Relaxed point defects in In4Sn3O12 (P-1)

Each is one defect in a periodic cell, named by the atoms that it adds and removes. Nearby atoms may have rearranged, and its site needn't be the most stable one. Unless it was free, the lattice is the bulk crystal's, which may come from another functional.

Zn in place of one In atom (In23O72Sn18Zn, charge -1), relaxed in r2SCAN:
114
Lattice="-7.1883 6.1933 -0.009 2.0948 2.4185 -12.0969 -11.3367 -6.1997 -0.0059" pbc="T T T"
O -10.037 -2.866 -11.675
O -4.857 3.33 -11.656
O -8.824 4.86 -11.655
O -2.656 4.86 -11.658
O -7.818 -1.341 -11.638
O -11.026 3.337 -11.636
In -12.923 4.228 -11.465
In -6.74 4.244 -11.48
In -0.572 4.242 -11.481
Sn -10.932 1.308 -10.977
Sn -4.749 1.316 -10.988
Sn -5.777 7.516 -10.989
O -13.004 1.561 -10.929
O -6.841 1.562 -10.929
O -0.682 1.57 -10.947
O -10.607 -0.545 -10.179
O -4.439 -0.527 -10.173
O -5.462 5.656 -10.205
O -15.679 2.217 -9.854
In -9.777 4.422 -9.857
In -3.618 4.418 -9.858
In -8.776 -1.81 -9.831
O -9.594 2.207 -9.671
O -3.404 2.213 -9.683
O -6.4 -2.347 -9.411
O -7.434 3.859 -9.435
O -1.26 3.863 -9.438
Sn -13.853 1.831 -9.03
Sn -7.66 1.84 -9.039
Sn -1.452 1.853 -9.037
O -14.212 -0.155 -8.627
O -8.034 -0.146 -8.585
O 0.479 1.413 -8.578
O -9.021 6.064 -8.6
O -11.932 1.336 -8.534
O -5.749 1.363 -8.533
In -11.62 -0.821 -8.265
In -5.484 -0.781 -8.265
In -6.494 5.464 -8.28
O -10.798 4.211 -7.966
O -4.649 4.224 -7.965
O -9.772 -2.07 -7.933
Zn -9.649 -3.949 -7.172
In -10.584 2.255 -7.201
In -4.412 2.287 -7.182
O -14.659 2.058 -7.14
O -2.241 2.124 -7.13
O -8.416 2.151 -7.141
Sn -8.654 -0.758 -6.674
Sn -14.849 -0.606 -6.696
Sn -9.659 5.518 -6.681
O -6.627 -1.367 -6.579
O -12.825 -1.299 -6.581
O -7.653 4.867 -6.587
O -5.341 6.417 -6.552
O -10.458 0.167 -6.545
O -4.299 0.19 -6.538
O -11.116 -3.944 -5.567
O -12.129 2.221 -5.599
O -5.946 2.232 -5.575
O -8.745 -2.434 -5.465
Sn -13.989 3.027 -5.454
O -9.792 3.744 -5.53
O -3.613 3.78 -5.538
Sn -7.773 3.099 -5.435
Sn -1.598 3.116 -5.439
O -14.185 0.33 -4.972
O -8.011 0.307 -5.001
O -1.832 0.3 -4.979
In -6.831 6.37 -4.962
In -12.007 0.147 -4.945
In -5.845 0.13 -4.935
O -6.627 4.416 -4.156
O -11.801 -1.78 -4.137
O -5.629 -1.814 -4.148
In -9.941 -3.012 -3.847
In -10.959 3.199 -3.845
In -4.756 3.201 -3.842
O -4.501 1.046 -3.59
O -10.672 1.06 -3.593
O -7.376 -3.657 -3.48
O -16.857 1.038 -3.549
O -8.383 2.552 -3.513
O -2.243 2.567 -3.515
Sn -8.767 0.567 -3.077
Sn -2.593 0.578 -3.071
Sn -14.941 0.569 -3.049
O -15.164 -1.442 -2.669
O -9.004 -1.442 -2.663
O -10.012 4.756 -2.688
O -13.008 0.195 -2.409
O -6.838 0.195 -2.434
O -0.678 0.215 -2.423
In -6.646 -2.016 -2.251
In -7.645 4.199 -2.257
In -12.815 -2.012 -2.245
O -10.971 -3.256 -1.923
O -11.979 2.935 -1.925
O -5.798 2.936 -1.939
O -15.76 0.839 -1.161
O -9.588 0.854 -1.184
O -3.42 0.855 -1.185
Sn -10.665 -5.108 -1.114
Sn -11.674 1.09 -1.103
Sn -5.502 1.093 -1.123
In -15.865 -1.825 -0.623
In -9.687 -1.843 -0.622
In -3.512 -1.831 -0.636
O -13.778 -2.455 -0.451
O -5.401 -0.929 -0.467
O -8.623 3.745 -0.467
O -6.428 5.255 -0.514
O -7.601 -2.456 -0.445
O -11.57 -0.93 -0.444

Zn in place of one In atom (In23O72Sn18Zn, charge +1), loosely relaxed in r2SCAN:
114
Lattice="-7.1883 6.1933 -0.009 2.0948 2.4185 -12.0969 -11.3367 -6.1997 -0.0059" pbc="T T T"
O -10.053 -2.853 -11.718
O -7.817 -1.363 -11.661
O -2.703 4.914 -11.688
O -10.999 3.346 -11.623
O -4.862 3.353 -11.571
O -8.801 4.899 -11.649
In -12.911 4.219 -11.462
In -6.747 4.264 -11.463
In -0.593 4.288 -11.509
Sn -5.749 7.536 -11.075
Sn -10.937 1.308 -11.005
Sn -4.741 1.285 -10.999
O -6.832 1.454 -10.903
O -13.003 1.577 -10.931
O -0.634 1.529 -10.837
O -10.685 -0.552 -10.176
O -4.36 -0.536 -10.153
O -5.58 5.739 -10.089
In -8.862 -1.865 -9.916
O -15.681 2.211 -9.889
In -9.707 4.405 -9.868
In -3.656 4.441 -9.88
O -3.492 2.144 -9.578
O -9.621 2.15 -9.645
O -1.467 3.93 -9.532
O -6.38 -2.328 -9.406
O -7.468 3.735 -9.438
Sn -7.712 1.702 -9.062
Sn -13.875 1.861 -9.037
Sn -1.508 1.946 -9.032
O -8.274 -0.314 -8.584
O -14.254 -0.12 -8.598
O -11.979 1.377 -8.503
O 0.537 2.255 -8.49
O -8.667 6.121 -8.521
O -5.864 1.234 -8.426
O -10.306 -2.529 -8.28
In -11.803 -0.772 -8.324
In -5.379 -0.843 -8.259
In -6.523 5.255 -8.238
O -10.648 4.22 -7.984
O -4.648 4.172 -7.981
In -10.59 2.226 -7.196
In -4.409 2.231 -7.218
O -8.413 1.87 -7.067
O -2.228 2.138 -7.121
O -14.665 2.162 -7.141
Zn -9.5 -3.947 -6.86
Sn -14.891 -0.664 -6.685
Sn -9.562 5.475 -6.655
O -12.865 -1.307 -6.589
O -6.585 -1.241 -6.552
Sn -8.555 -0.462 -6.572
O -10.5 0.047 -6.623
O -4.198 0.153 -6.559
O -7.633 4.69 -6.559
O -5.425 6.387 -6.65
O -8.8 -2.302 -5.613
O -12.139 2.23 -5.61
O -5.903 2.199 -5.577
O -11.089 -3.96 -5.51
Sn -6.778 -3.068 -5.472
O -9.767 3.656 -5.546
O -3.619 3.759 -5.545
Sn -7.757 2.982 -5.37
Sn -1.585 3.118 -5.434
In -12.032 0.155 -4.958
O -14.233 0.331 -5.009
O -1.79 0.268 -4.972
In -5.728 0.136 -4.925
O -7.916 0.4 -4.875
In -6.823 6.338 -4.901
O -11.805 -1.768 -4.158
O -6.599 4.382 -4.153
O -5.599 -1.807 -4.142
In -9.913 -2.962 -3.864
In -10.927 3.186 -3.827
In -4.724 3.204 -3.833
O -7.443 -3.597 -3.566
O -10.625 1.05 -3.65
O -4.477 1.046 -3.538
O -16.843 1.056 -3.545
O -2.233 2.559 -3.519
O -8.392 2.567 -3.435
Sn -14.925 0.594 -3.073
Sn -2.57 0.575 -3.053
Sn -8.756 0.588 -2.993
O -15.129 -1.421 -2.688
O -8.982 -1.429 -2.666
O -10.001 4.76 -2.675
O -12.986 0.24 -2.454
O -0.645 0.22 -2.459
In -12.81 -1.991 -2.27
In -6.639 -2.015 -2.253
O -6.839 0.186 -2.342
In -7.613 4.207 -2.256
O -5.78 2.946 -1.953
O -10.957 -3.229 -1.947
O -11.976 2.947 -1.921
Sn -10.633 -5.084 -1.168
O -15.724 0.851 -1.178
O -3.408 0.811 -1.143
O -9.607 0.853 -1.142
Sn -11.688 1.106 -1.093
Sn -5.495 1.117 -1.103
In -15.847 -1.789 -0.655
In -9.688 -1.862 -0.633
In -3.497 -1.786 -0.62
O -6.41 5.281 -0.551
O -13.775 -2.437 -0.476
O -11.57 -0.926 -0.454
O -8.597 3.767 -0.451
O -7.581 -2.472 -0.447
O -5.379 -0.899 -0.398

Zn in place of one In atom (In23O72Sn18Zn, charge +3, atomic moments summing to 1.8 μB), loosely relaxed in r2SCAN:
114
Lattice="-7.1883 6.1933 -0.009 2.0948 2.4185 -12.0969 -11.3367 -6.1997 -0.0059" pbc="T T T"
O -9.013 1.358 -11.912
O -9.959 -2.823 -11.691
O -7.74 -1.347 -11.715
O -10.891 3.206 -11.667
O -2.649 4.848 -11.663
O -8.83 4.954 -11.681
O -4.931 3.25 -11.552
In -12.844 4.16 -11.477
In -0.537 4.227 -11.476
In -6.732 4.34 -11.515
O -7.837 1.421 -11.237
Sn -5.734 7.541 -11.024
Sn -4.601 1.301 -10.924
O -13.083 1.617 -10.939
O -0.618 1.652 -10.94
Sn -11.044 1.307 -10.744
O -4.38 -0.621 -10.26
O -5.482 5.674 -10.209
O -10.608 -0.566 -10.129
In -8.765 -1.767 -9.887
In -9.734 4.427 -9.865
In -3.611 4.438 -9.85
O -15.782 2.236 -9.704
O -3.355 2.205 -9.595
O -6.443 -2.345 -9.464
O -9.718 2.249 -9.455
O -7.452 3.769 -9.52
O -1.266 3.877 -9.431
O -5.792 1.356 -9.073
Sn -13.899 1.828 -9.031
Sn -7.783 1.837 -8.973
Sn -1.415 1.861 -9.027
O -14.264 -0.143 -8.583
O -8.01 -0.147 -8.6
O -11.962 1.329 -8.604
O -8.971 6.046 -8.641
O 0.465 1.359 -8.516
In -5.509 -0.803 -8.336
In -6.516 5.409 -8.292
In -11.643 -0.835 -8.24
O -4.684 4.203 -7.99
O -10.83 4.25 -7.971
O -9.761 -1.996 -7.943
In -4.407 2.278 -7.305
In -9.565 -3.94 -7.156
In -10.615 2.291 -7.21
O -8.403 2.032 -7.058
O -14.581 2.098 -7.108
O -2.217 2.074 -7.126
Sn -14.835 -0.675 -6.651
Sn -8.658 -0.686 -6.659
Sn -2.484 -0.638 -6.715
O -4.36 0.249 -6.703
O -12.822 -1.333 -6.57
O -6.645 -1.317 -6.604
O -10.486 0.194 -6.552
O -7.661 4.855 -6.61
O -5.314 6.374 -6.489
O -5.962 2.225 -5.681
O -12.119 2.234 -5.588
O -3.618 3.734 -5.56
O -9.794 3.765 -5.571
O -11.109 -3.979 -5.549
O -8.763 -2.472 -5.506
Sn -6.753 -3.089 -5.409
Sn -7.775 3.121 -5.435
Sn -1.613 3.075 -5.449
In -5.85 0.165 -4.994
O -1.862 0.308 -5.006
In -11.98 0.143 -4.94
O -8.034 0.217 -4.912
O -14.152 0.289 -4.934
In -6.854 6.346 -4.901
O -5.631 -1.758 -4.165
O -6.602 4.393 -4.165
O -11.803 -1.807 -4.144
In -9.959 -3.005 -3.865
In -10.953 3.238 -3.878
In -4.761 3.181 -3.867
O -4.535 1.037 -3.595
O -7.33 -3.645 -3.46
O -16.859 1.058 -3.475
O -10.713 1.082 -3.516
O -8.391 2.546 -3.529
O -2.249 2.535 -3.529
Sn -2.614 0.558 -3.091
Sn -14.892 0.576 -3.041
Sn -8.789 0.581 -3.026
O -15.122 -1.453 -2.674
O -9.989 4.752 -2.702
O -8.994 -1.491 -2.63
O -0.663 0.209 -2.472
In -12.907 -2.059 -2.308
O -12.933 0.121 -2.278
O -6.882 0.214 -2.347
In -7.633 4.182 -2.281
In -6.65 -1.95 -2.236
O -12.022 3.047 -1.953
O -10.985 -3.212 -1.885
O -5.784 2.948 -1.936
Sn -10.626 -5.145 -1.189
O -15.684 0.866 -1.171
O -9.629 0.885 -1.152
O -3.404 0.86 -1.191
Sn -11.643 1.247 -1.18
Sn -5.5 1.11 -1.113
Zn -9.531 -2.278 -0.909
In -15.825 -1.838 -0.639
In -3.465 -1.735 -0.645
O -8.593 3.798 -0.48
O -6.374 5.276 -0.505
O -13.658 -2.339 -0.38
O -5.368 -0.898 -0.428
O -7.671 -2.296 -0.336

Zn in place of one In atom (In23O72Sn18Zn, atomic moments summing to 0.9 μB), loosely relaxed in r2SCAN:
114
Lattice="-7.1883 6.1933 -0.009 2.0948 2.4185 -12.0969 -11.3367 -6.1997 -0.0059" pbc="T T T"
O -10.033 -2.862 -11.69
O -7.813 -1.339 -11.654
O -8.82 4.871 -11.658
O -2.656 4.864 -11.655
O -11.02 3.341 -11.637
O -4.859 3.341 -11.647
In -12.915 4.237 -11.476
In -6.746 4.243 -11.486
In -0.569 4.246 -11.479
Sn -10.926 1.307 -10.985
Sn -4.755 1.32 -10.991
Sn -5.747 7.52 -11.043
O -0.65 1.547 -10.892
O -12.999 1.561 -10.937
O -6.846 1.558 -10.927
O -10.605 -0.553 -10.165
O -4.433 -0.52 -10.171
O -5.487 5.678 -10.19
In -8.77 -1.819 -9.86
O -15.694 2.208 -9.852
In -9.774 4.425 -9.864
In -3.639 4.428 -9.863
O -9.604 2.199 -9.663
O -3.431 2.227 -9.66
O -6.409 -2.343 -9.42
O -7.447 3.849 -9.441
O -1.266 3.868 -9.437
Sn -13.853 1.833 -9.052
Sn -7.671 1.828 -9.042
Sn -1.487 1.876 -9.023
O -14.212 -0.154 -8.635
O -8.066 -0.171 -8.583
O -8.977 6.075 -8.592
O -11.944 1.346 -8.526
O -5.771 1.35 -8.519
O 0.478 1.456 -8.522
In -11.645 -0.804 -8.272
In -5.473 -0.791 -8.266
In -6.526 5.454 -8.294
O -10.778 4.219 -7.973
O -9.773 -2.123 -7.938
O -4.672 4.249 -7.946
Zn -9.629 -3.943 -7.153
O -14.671 2.056 -7.153
In -10.576 2.255 -7.208
In -4.43 2.293 -7.18
O -8.41 2.129 -7.134
O -2.257 2.134 -7.122
Sn -8.639 -0.751 -6.663
Sn -14.837 -0.601 -6.705
Sn -9.657 5.52 -6.676
O -6.627 -1.38 -6.584
O -12.823 -1.296 -6.582
O -10.453 0.143 -6.572
O -7.638 4.879 -6.576
O -5.348 6.48 -6.595
O -4.299 0.189 -6.543
O -11.119 -3.945 -5.582
O -12.125 2.216 -5.614
O -5.941 2.227 -5.567
O -8.771 -2.475 -5.517
Sn -13.98 3.022 -5.454
O -9.783 3.743 -5.537
O -3.619 3.801 -5.538
Sn -7.764 3.099 -5.437
Sn -1.604 3.121 -5.432
O -8.001 0.281 -4.991
O -1.842 0.31 -4.979
O -14.194 0.352 -4.992
In -12.003 0.148 -4.944
In -5.832 0.128 -4.927
In -6.854 6.379 -4.939
O -5.622 -1.819 -4.155
O -6.613 4.42 -4.165
O -11.8 -1.781 -4.145
In -9.939 -3.006 -3.849
In -10.951 3.203 -3.847
In -4.748 3.201 -3.837
O -16.851 1.043 -3.565
O -4.5 1.046 -3.571
O -10.659 1.067 -3.609
O -7.386 -3.646 -3.493
O -8.37 2.55 -3.519
O -2.245 2.569 -3.513
Sn -14.936 0.574 -3.054
Sn -8.761 0.57 -3.074
Sn -2.592 0.579 -3.062
O -15.149 -1.438 -2.673
O -8.999 -1.44 -2.677
O -10.002 4.754 -2.688
O -12.998 0.206 -2.43
O -6.834 0.193 -2.424
O -0.667 0.218 -2.442
In -6.639 -2.013 -2.253
In -7.64 4.197 -2.269
In -12.812 -2.006 -2.248
O -10.969 -3.248 -1.933
O -11.975 2.943 -1.927
O -5.792 2.94 -1.936
O -15.751 0.847 -1.172
O -3.412 0.831 -1.166
O -9.59 0.853 -1.187
Sn -10.655 -5.099 -1.135
Sn -11.674 1.097 -1.109
Sn -5.498 1.096 -1.12
In -15.854 -1.826 -0.633
In -9.685 -1.836 -0.632
In -3.508 -1.819 -0.631
O -8.617 3.754 -0.473
O -6.412 5.264 -0.532
O -13.767 -2.459 -0.448
O -7.599 -2.447 -0.449
O -11.57 -0.926 -0.45
O -5.393 -0.921 -0.445

Zn in place of one In atom (In23O72Sn18Zn, charge +2, atomic moments summing to 0.9 μB), loosely relaxed in r2SCAN:
114
Lattice="-7.1883 6.1933 -0.009 2.0948 2.4185 -12.0969 -11.3367 -6.1997 -0.0059" pbc="T T T"
O -10.014 -2.835 -11.721
O -7.79 -1.347 -11.709
O -2.683 4.897 -11.694
O -10.993 3.341 -11.633
O -4.868 3.359 -11.574
O -8.797 4.923 -11.648
In -12.891 4.233 -11.494
In -6.751 4.269 -11.466
In -0.581 4.262 -11.498
Sn -5.704 7.538 -11.104
Sn -10.944 1.304 -11.016
Sn -4.757 1.281 -11.01
O -6.84 1.448 -10.911
O -13.026 1.571 -10.938
O -0.548 1.577 -10.733
O -10.703 -0.565 -10.16
O -4.364 -0.54 -10.161
O -5.557 5.754 -10.093
In -8.815 -1.81 -9.976
In -9.716 4.39 -9.884
In -3.665 4.438 -9.895
O -15.79 2.245 -9.759
O -9.623 2.136 -9.659
O -3.533 2.127 -9.573
O -1.488 3.907 -9.515
O -6.416 -2.307 -9.447
O -7.484 3.736 -9.448
Sn -7.716 1.703 -9.069
Sn -13.895 1.892 -9.052
Sn -1.595 1.929 -9.033
O -8.272 -0.315 -8.6
O -14.229 -0.108 -8.606
O -11.986 1.447 -8.529
O -8.638 6.135 -8.502
In -11.925 -0.679 -8.352
O -5.879 1.233 -8.423
O -10.383 -2.401 -8.261
In -5.386 -0.84 -8.269
O -10.798 -3.689 -8.212
In -6.527 5.232 -8.249
O -10.642 4.22 -7.997
O -4.635 4.164 -7.99
In -10.593 2.234 -7.187
In -4.435 2.222 -7.209
O -8.422 1.847 -7.067
O -2.243 2.12 -7.118
O -14.619 2.157 -7.131
Zn -9.38 -4.04 -6.751
Sn -14.886 -0.703 -6.687
Sn -9.57 5.463 -6.654
O -5.42 6.356 -6.654
O -12.873 -1.334 -6.596
O -6.594 -1.238 -6.561
Sn -8.569 -0.449 -6.584
O -10.523 0.046 -6.649
O -4.203 0.146 -6.561
O -7.636 4.672 -6.56
O -8.816 -2.324 -5.655
O -12.13 2.22 -5.601
O -5.907 2.188 -5.567
O -11.094 -3.989 -5.536
Sn -6.748 -3.046 -5.471
O -9.771 3.645 -5.548
O -3.622 3.731 -5.542
Sn -7.761 2.97 -5.375
Sn -1.588 3.098 -5.43
In -12.031 0.147 -4.955
O -14.237 0.312 -5.023
O -1.797 0.26 -4.973
In -5.729 0.134 -4.924
O -7.922 0.376 -4.87
In -6.835 6.319 -4.887
O -11.805 -1.786 -4.175
O -6.597 4.367 -4.155
O -5.584 -1.805 -4.147
In -9.911 -2.957 -3.874
In -10.918 3.172 -3.823
In -4.727 3.194 -3.827
O -7.442 -3.596 -3.588
O -10.624 1.037 -3.643
O -16.837 1.058 -3.565
O -4.485 1.035 -3.509
O -2.229 2.543 -3.515
O -8.393 2.556 -3.438
Sn -14.917 0.588 -3.092
Sn -8.752 0.578 -2.993
Sn -2.567 0.564 -3.049
O -15.121 -1.43 -2.693
O -8.98 -1.435 -2.677
O -9.986 4.747 -2.677
O -12.979 0.235 -2.475
O -0.631 0.204 -2.466
In -12.81 -1.997 -2.274
In -6.634 -2.026 -2.269
O -6.837 0.169 -2.327
In -7.616 4.195 -2.264
O -10.958 -3.225 -1.969
O -11.977 2.95 -1.922
O -5.787 2.94 -1.944
Sn -10.615 -5.077 -1.205
O -15.712 0.856 -1.203
O -3.383 0.77 -1.126
O -9.603 0.851 -1.138
Sn -11.684 1.103 -1.111
Sn -5.481 1.103 -1.105
In -15.832 -1.811 -0.666
In -9.687 -1.842 -0.655
In -3.492 -1.769 -0.615
O -13.765 -2.45 -0.468
O -7.569 -2.457 -0.46
O -11.577 -0.927 -0.466
O -6.377 5.291 -0.536
O -5.355 -0.889 -0.36
O -8.607 3.801 -0.446

Mg in place of one In atom (In23MgO72Sn18, charge -1), relaxed in r2SCAN:
114
Lattice="-7.1883 6.1933 -0.009 2.0948 2.4185 -12.0969 -11.3367 -6.1997 -0.0059" pbc="T T T"
O -10.032 -2.861 -11.661
O -4.856 3.331 -11.656
O -8.824 4.857 -11.656
O -2.657 4.86 -11.658
O -7.818 -1.34 -11.636
O -11.027 3.337 -11.64
In -12.922 4.23 -11.468
In -6.739 4.244 -11.478
In -0.572 4.243 -11.479
Sn -10.934 1.311 -10.978
Sn -4.748 1.318 -10.988
Sn -5.776 7.52 -10.979
O -13.01 1.564 -10.931
O -6.84 1.563 -10.929
O -0.679 1.571 -10.946
O -10.61 -0.54 -10.184
O -4.443 -0.528 -10.176
O -5.46 5.659 -10.202
In -9.781 4.423 -9.857
In -3.615 4.416 -9.855
In -8.779 -1.805 -9.829
O -15.706 2.211 -9.797
O -9.59 2.211 -9.676
O -3.4 2.211 -9.685
O -6.403 -2.348 -9.417
O -7.43 3.862 -9.433
O -1.262 3.863 -9.439
Sn -13.848 1.831 -9.03
Sn -7.658 1.843 -9.038
Sn -1.449 1.851 -9.033
O -14.205 -0.156 -8.625
O -8.029 -0.144 -8.584
O 0.469 1.417 -8.553
O -9.032 6.063 -8.603
O -11.925 1.336 -8.539
O -5.748 1.364 -8.533
In -11.62 -0.821 -8.265
In -5.49 -0.782 -8.267
In -6.488 5.471 -8.279
O -10.804 4.21 -7.965
O -4.648 4.221 -7.964
O -9.784 -2.062 -7.94
Mg -9.627 -3.941 -7.165
In -10.584 2.256 -7.198
In -4.415 2.286 -7.18
O -14.649 2.07 -7.148
O -2.249 2.116 -7.128
O -8.417 2.151 -7.139
Sn -8.662 -0.765 -6.678
Sn -14.846 -0.618 -6.696
Sn -9.661 5.524 -6.684
O -6.632 -1.366 -6.577
O -12.824 -1.306 -6.58
O -7.651 4.873 -6.59
O -5.325 6.429 -6.56
O -10.46 0.17 -6.538
O -4.304 0.188 -6.535
O -11.111 -3.943 -5.592
O -12.124 2.221 -5.594
O -5.951 2.23 -5.571
O -8.765 -2.48 -5.507
Sn -13.984 3.026 -5.459
O -9.792 3.75 -5.531
O -3.613 3.774 -5.536
Sn -7.773 3.106 -5.437
Sn -1.593 3.108 -5.441
O -14.183 0.325 -4.975
O -8.018 0.284 -4.997
O -1.828 0.302 -4.978
In -6.825 6.372 -4.978
In -12.007 0.145 -4.942
In -5.849 0.13 -4.931
O -6.63 4.42 -4.157
O -11.796 -1.784 -4.139
O -5.628 -1.814 -4.149
In -9.94 -3.013 -3.85
In -10.958 3.198 -3.844
In -4.759 3.201 -3.841
O -16.857 1.039 -3.563
O -4.5 1.048 -3.589
O -10.675 1.057 -3.583
O -7.378 -3.654 -3.487
O -8.386 2.551 -3.517
O -2.236 2.566 -3.515
Sn -14.943 0.569 -3.055
Sn -8.767 0.566 -3.077
Sn -2.591 0.579 -3.069
O -15.168 -1.442 -2.671
O -9.002 -1.445 -2.67
O -10.011 4.756 -2.687
O -13.011 0.195 -2.412
O -6.837 0.196 -2.436
O -0.679 0.212 -2.409
In -6.644 -2.015 -2.252
In -7.647 4.199 -2.255
In -12.814 -2.011 -2.246
O -10.968 -3.257 -1.922
O -11.978 2.936 -1.925
O -5.803 2.939 -1.938
O -15.763 0.844 -1.168
O -9.584 0.85 -1.182
O -3.418 0.859 -1.185
Sn -10.667 -5.107 -1.107
Sn -11.672 1.089 -1.109
Sn -5.501 1.094 -1.123
In -15.866 -1.826 -0.625
In -9.686 -1.841 -0.623
In -3.51 -1.832 -0.634
O -13.78 -2.451 -0.453
O -5.399 -0.928 -0.469
O -8.621 3.744 -0.466
O -6.424 5.261 -0.492
O -7.602 -2.454 -0.448
O -11.57 -0.929 -0.448

Mg in place of one In atom (In23MgO72Sn18, charge +1), loosely relaxed in r2SCAN:
114
Lattice="-7.1883 6.1933 -0.009 2.0948 2.4185 -12.0969 -11.3367 -6.1997 -0.0059" pbc="T T T"
O -10.055 -2.86 -11.723
O -7.819 -1.362 -11.66
O -2.697 4.909 -11.686
O -11 3.344 -11.621
O -4.864 3.349 -11.581
O -8.801 4.898 -11.648
In -12.913 4.221 -11.461
In -6.746 4.261 -11.46
In -0.593 4.282 -11.506
Sn -5.74 7.527 -11.081
Sn -10.938 1.306 -10.995
Sn -4.743 1.287 -10.997
O -6.835 1.457 -10.899
O -13.003 1.581 -10.931
O -0.621 1.506 -10.828
O -10.678 -0.56 -10.17
O -4.369 -0.54 -10.156
O -5.566 5.727 -10.096
In -8.858 -1.868 -9.914
O -15.689 2.2 -9.882
In -9.708 4.409 -9.866
In -3.657 4.437 -9.881
O -9.615 2.16 -9.645
O -3.491 2.151 -9.586
O -1.445 3.923 -9.53
O -6.392 -2.328 -9.404
O -7.46 3.737 -9.433
Sn -7.706 1.704 -9.053
Sn -13.876 1.856 -9.031
Sn -1.51 1.944 -9.036
O -8.286 -0.308 -8.58
O -14.247 -0.128 -8.6
O -11.972 1.373 -8.512
O -8.692 6.122 -8.525
O -5.858 1.232 -8.425
O 0.525 2.229 -8.442
O -10.299 -2.559 -8.256
In -11.802 -0.78 -8.321
In -5.378 -0.846 -8.254
In -6.513 5.263 -8.242
O -10.656 4.22 -7.983
O -4.647 4.177 -7.977
O -14.685 2.174 -7.156
In -10.587 2.227 -7.202
In -4.412 2.234 -7.214
O -8.415 1.883 -7.067
O -2.233 2.135 -7.121
Mg -9.541 -3.92 -6.889
Sn -14.893 -0.659 -6.688
Sn -9.572 5.484 -6.656
O -5.414 6.421 -6.66
O -12.864 -1.309 -6.586
O -6.59 -1.248 -6.554
Sn -8.555 -0.475 -6.566
O -10.496 0.048 -6.622
O -7.63 4.717 -6.557
O -4.208 0.155 -6.549
O -8.815 -2.326 -5.636
O -12.134 2.227 -5.619
O -5.902 2.201 -5.571
O -11.091 -3.956 -5.527
Sn -6.78 -3.08 -5.484
O -9.761 3.664 -5.546
O -3.62 3.761 -5.545
Sn -7.753 2.99 -5.378
Sn -1.582 3.113 -5.433
In -12.03 0.155 -4.955
O -14.228 0.336 -5.012
O -1.793 0.274 -4.971
In -5.732 0.136 -4.915
O -7.917 0.39 -4.875
In -6.82 6.346 -4.914
O -11.804 -1.767 -4.154
O -6.6 4.387 -4.157
O -5.6 -1.811 -4.149
In -9.913 -2.959 -3.866
In -10.93 3.188 -3.831
In -4.724 3.207 -3.83
O -7.442 -3.596 -3.572
O -16.84 1.062 -3.559
O -10.628 1.051 -3.644
O -4.475 1.052 -3.531
O -2.231 2.564 -3.515
O -8.389 2.567 -3.444
Sn -14.926 0.597 -3.075
Sn -8.755 0.588 -2.994
Sn -2.566 0.578 -3.048
O -15.131 -1.417 -2.686
O -8.98 -1.429 -2.666
O -9.996 4.761 -2.678
O -0.643 0.218 -2.456
O -12.988 0.242 -2.449
O -6.833 0.189 -2.355
In -12.807 -1.987 -2.262
In -6.636 -2.016 -2.255
In -7.616 4.206 -2.263
O -10.955 -3.228 -1.947
O -11.972 2.95 -1.921
O -5.779 2.947 -1.948
Sn -10.634 -5.082 -1.167
O -15.727 0.863 -1.183
O -9.603 0.85 -1.141
O -3.407 0.801 -1.139
Sn -11.684 1.106 -1.093
Sn -5.494 1.112 -1.103
In -15.846 -1.792 -0.653
In -9.687 -1.857 -0.63
In -3.495 -1.786 -0.614
O -13.774 -2.438 -0.469
O -11.572 -0.926 -0.45
O -8.592 3.761 -0.459
O -6.406 5.285 -0.544
O -7.583 -2.472 -0.449
O -5.383 -0.905 -0.402
